Relaxed crystal structures

LiLaAg2P2 (P-3m1), relaxed in HSE06:
{"group": "P-3m1", "cell": {"a": 4.307, "c": 7.019}, "sites": [["Li", "1a", 0, 0, 0], ["La", "1b", 0, 0, 0.5], ["Ag", "2d", "1/3", "2/3", 0.1543], ["P", "2d", "1/3", "2/3", 0.7467]]}

Rb3Ag3P2 (R-3m), relaxed in HSE06:
{"group": "R-3m", "cell": {"a": 6.22, "c": 21.17}, "sites": [["Rb", "3b", 0, 0, 0.5], ["Rb", "6c", 0, 0, 0.0942], ["Ag", "9e", 0.5, 0, 0], ["P", "6c", 0, 0, 0.2543]]}

Cs3Ag3P2 (R-3m), relaxed in HSE06:
{"group": "R-3m", "cell": {"a": 6.463, "c": 21.605}, "sites": [["Cs", "3b", 0, 0, 0.5], ["Cs", "6c", 0, 0, 0.0938], ["Ag", "9e", 0.5, 0, 0], ["P", "6c", 0, 0, 0.2597]]}

Rb2AgP (Cmcm), relaxed in HSE06:
{"group": "Cmcm", "cell": {"a": 10.386, "b": 7.923, "c": 6.207}, "sites": [["Rb", "8g", 0.1702, 0.6404, 0.25], ["Ag", "4a", 0, 0, 0], ["P", "4c", 0, 0.24, 0.25]]}

CsAg2P (I41/amd), relaxed in HSE06:
{"group": "I4_1/amd", "origin": 2, "cell": {"a": 6.139, "c": 14.62}, "sites": [["P", "4a", 0, 0.75, 0.125], ["Cs", "4b", 0, 0.25, 0.375], ["Ag", "8c", 0, 0, 0]]}

Cs3Ag2AuP2 (C2/m), relaxed in HSE06:
{"group": "C2/m", "cell": {"a": 11.447, "b": 6.453, "c": 8.123, "beta": 119.41}, "sites": [["Cs", "2d", 0, 0.5, 0.5], ["Cs", "4i", 0.0921, 0, 0.2785], ["Ag", "4e", 0.25, 0.25, 0], ["Au", "2b", 0, 0.5, 0], ["P", "4i", 0.7366, 0, 0.2169]]}

Cs2Ag2ZnP2 (C2/m), relaxed in HSE06:
{"group": "C2/m", "cell": {"a": 10.52, "b": 6.462, "c": 8.513, "beta": 115.83}, "sites": [["Cs", "4i", 0.1128, 0, 0.3198], ["Ag", "4e", 0.25, 0.25, 0], ["Zn", "2b", 0, 0.5, 0], ["P", "4i", 0.7265, 0, 0.2004]]}

Cs2MgAg2P2 (C2/m), relaxed in HSE06:
{"group": "C2/m", "cell": {"a": 10.288, "b": 6.581, "c": 8.526, "beta": 112.42}, "sites": [["Cs", "4i", 0.1252, 0, 0.3298], ["Ag", "4e", 0.25, 0.25, 0], ["Mg", "2b", 0, 0.5, 0], ["P", "4i", 0.7403, 0, 0.2059]]}

Cs2Ag2BeP2 (C2/m), relaxed in HSE06:
{"group": "C2/m", "cell": {"a": 9.934, "b": 6.427, "c": 8.527, "beta": 115.82}, "sites": [["Cs", "4i", 0.1167, 0, 0.3228], ["Ag", "4e", 0.25, 0.25, 0], ["Be", "2b", 0, 0.5, 0], ["P", "4i", 0.7105, 0, 0.1918]]}
